Relaxed surfaces of PdAg15 (P-6m2)

Miller indices refer to the conventional cell with roughly a = 5.9 Å, c = 9.6 Å. A slab's termination, or an adsorbate's site, needn't be the most stable one. Unless it was free, the lattice is the bulk crystal's, which may come from another functional.

A (21-33) slab (105 Ag and 7 Pd atoms), relaxed in r2SCAN+rVV10 with the first 48 atoms held:
112
Lattice="11.0318 0 0 -1.4935 15.1139 0 0 0 26.6286" pbc="T T F"
Ag 4.31 4.24 11.237
Ag 9.825 4.244 11.237
Ag 3.564 11.801 11.234
Ag 9.08 11.798 11.234
Ag 1.55 3.423 11.367
Ag 7.055 3.415 11.361
Ag 0.817 10.987 11.382
Ag 6.312 10.982 11.354
Pd 3.564 6.893 12.041
Ag 9.08 6.889 12.041
Ag 2.819 14.448 12.039
Ag 8.336 14.451 12.037
Ag 0.824 6.08 12.177
Ag 6.305 6.079 12.171
Ag 0.074 13.626 12.185
Ag 5.579 13.633 12.177
Ag 3.564 1.99 12.846
Ag 9.08 1.987 12.847
Ag 2.816 9.543 12.849
Ag 8.332 9.547 12.849
Ag 0.817 1.176 12.995
Ag 6.312 1.171 12.966
Ag 0.056 8.726 12.979
Ag 5.561 8.717 12.974
Ag 8.336 4.64 13.649
Ag 2.819 4.637 13.651
Pd 2.071 12.196 13.653
Ag 7.587 12.192 13.654
Ag 0.074 3.815 13.797
Ag 5.579 3.822 13.789
Ag -0.669 11.383 13.789
Ag 4.811 11.382 13.784
Ag 2.071 7.293 14.459
Ag 7.587 7.29 14.459
Ag 1.323 14.846 14.461
Ag 6.838 14.85 14.462
Ag 4.818 6.474 14.578
Ag 10.355 6.479 14.607
Ag 4.068 14.02 14.586
Ag 9.595 14.029 14.591
Pd 2.071 2.385 15.265
Ag 7.587 2.381 15.266
Ag 1.326 9.94 15.263
Ag 6.842 9.943 15.262
Ag 4.811 1.571 15.396
Ag 10.363 1.572 15.402
Ag 4.085 9.125 15.402
Ag 9.612 9.118 15.409
Ag 5.816 13.646 7.345
Ag 0.305 13.679 7.332
Ag 3.068 12.855 7.48
Ag 8.584 12.879 7.469
Ag 9.311 0.424 8.133
Ag 1.042 1.222 8.065
Ag 6.547 1.218 8.085
Ag 3.809 0.419 8.164
Ag -0.451 11.358 8.816
Ag 8.585 3.066 8.924
Ag 5.809 3.831 8.87
Ag 0.308 3.853 8.853
Pd 5.033 11.455 8.912
Ag 3.071 3.045 8.952
Ag 2.315 10.588 8.984
Ag 7.758 10.612 8.964
Ag -0.452 6.476 9.647
Ag 7.825 5.692 9.733
Ag 5.056 6.474 9.67
Ag -1.208 14.079 9.655
Ag 4.296 14.095 9.66
Ag 2.321 5.694 9.769
Ag 1.539 13.226 9.784
Ag 7.053 13.242 9.792
Pd 5.032 1.602 10.431
Ag 10.556 1.601 10.426
Ag 4.325 9.112 10.365
Ag 9.829 9.12 10.365
Ag 1.572 8.326 10.519
Ag 7.081 8.334 10.495
Ag 2.324 0.784 10.578
Ag 7.804 0.792 10.575
Ag 0.592 12.574 16.032
Ag 1.315 5.033 16.144
Ag 6.839 5.043 16.146
Ag 6.09 12.579 16.072
Ag 4.061 4.241 16.249
Ag 3.348 11.754 16.197
Ag 8.878 11.752 16.197
Ag 9.585 4.25 16.264
Ag 1.345 0.137 16.828
Ag 6.846 0.129 16.843
Pd 0.599 7.719 16.787
Ag 6.086 7.665 16.895
Ag 3.317 6.891 16.982
Ag 8.901 6.903 17.002
Ag 2.604 14.387 16.986
Ag 8.12 14.393 16.972
Ag 0.585 2.755 17.636
Ag 6.092 2.771 17.65
Ag -0.195 10.291 17.717
Ag 5.336 10.308 17.714
Ag 3.32 1.98 17.791
Ag 8.847 1.994 17.826
Ag 2.565 9.503 17.777
Ag 8.087 9.511 17.783
Pd -0.88 12.98 18.347
Ag 4.594 12.927 18.504
Ag 1.818 12.127 18.563
Ag 7.42 12.153 18.579
Ag 10.852 0.443 19.16
Ag 5.329 0.492 19.17
Ag 1.078 14.769 19.287
Ag 6.596 14.792 19.293

A (20-23) slab (90 Ag and 6 Pd atoms), relaxed in r2SCAN+rVV10 with the first 44 atoms held:
96
Lattice="5.7403 0 0 2.8702 24.0295 0 0 0 27.0476" pbc="T T F"
Ag 2.87 11.895 11.082
Ag 5.74 11.916 11.089
Ag 4.298 23.924 11.098
Ag 7.182 23.924 11.098
Ag 1.433 2.759 11.246
Ag 4.308 2.759 11.246
Ag 2.87 14.772 11.249
Pd 5.74 14.773 11.247
Ag 2.87 5.111 12.042
Ag 5.74 5.122 12.061
Ag 4.312 17.119 12.052
Ag 7.169 17.119 12.052
Ag 2.87 7.995 12.221
Ag 5.74 7.997 12.218
Ag 4.302 20.008 12.223
Ag 7.179 20.008 12.223
Ag 1.442 10.366 13.047
Ag 4.298 10.366 13.047
Ag 2.87 22.388 13.038
Ag 5.74 22.367 13.031
Ag 2.87 1.214 13.198
Pd 5.74 1.216 13.196
Ag 4.303 13.232 13.195
Ag 7.178 13.232 13.195
Ag 1.428 3.561 14.001
Ag 4.312 3.561 14.001
Ag 2.87 15.595 14.01
Ag 5.74 15.583 13.991
Ag 1.439 6.451 14.172
Ag 4.302 6.451 14.172
Ag 2.87 18.469 14.167
Ag 5.74 18.467 14.17
Ag 2.87 8.831 14.987
Ag 5.74 8.81 14.98
Ag 4.312 20.838 14.996
Ag 7.169 20.838 14.996
Pd 2.87 11.688 15.145
Ag 5.74 11.686 15.147
Ag 4.308 23.704 15.144
Ag 7.173 23.704 15.144
Ag 5.74 2.026 15.94
Ag 4.298 14.033 15.95
Ag 7.182 14.033 15.95
Ag 2.87 2.037 15.959
Ag 1.441 3.054 7.283
Ag 4.299 3.054 7.283
Ag 1.445 5.867 7.427
Ag 4.296 5.867 7.427
Ag 2.87 8.248 8.137
Ag 5.74 8.233 8.134
Ag 2.87 11.097 8.364
Ag 5.74 11.087 8.365
Ag 4.304 23.12 8.417
Ag 7.177 23.12 8.417
Ag 2.87 1.437 9.095
Ag 5.74 1.425 9.082
Ag 4.314 13.463 9.15
Ag 7.167 13.463 9.15
Pd 2.87 4.296 9.318
Ag 5.74 4.311 9.335
Ag 4.313 16.298 9.35
Ag 7.168 16.298 9.35
Ag 1.444 6.664 10.119
Ag 4.297 6.664 10.119
Ag 2.87 18.663 10.078
Ag 5.74 18.676 10.088
Ag 2.87 21.483 10.225
Ag 5.74 21.49 10.23
Ag 1.433 9.529 10.263
Ag 4.308 9.529 10.263
Ag 2.87 4.888 16.102
Ag 5.74 4.892 16.122
Ag 4.311 16.987 16.177
Ag 7.17 16.987 16.177
Ag 1.436 7.269 16.922
Ag 4.304 7.269 16.922
Ag 2.87 19.313 16.931
Ag 5.74 19.375 16.948
Pd 5.74 22.211 17.007
Ag 1.443 10.168 17.055
Ag 4.297 10.168 17.055
Ag 2.87 22.141 17.124
Ag 1.438 0.471 17.861
Ag 4.303 0.471 17.861
Ag 2.87 12.541 17.938
Ag 5.74 12.552 17.969
Ag 2.87 15.377 17.992
Ag 5.74 15.37 17.988
Ag 1.427 3.338 18.089
Ag 4.314 3.338 18.089
Ag 2.87 5.686 18.823
Ag 5.74 5.762 18.846
Pd 5.74 8.608 18.893
Ag 2.87 8.521 19.032
Ag 1.432 10.855 19.733
Ag 4.308 10.855 19.733
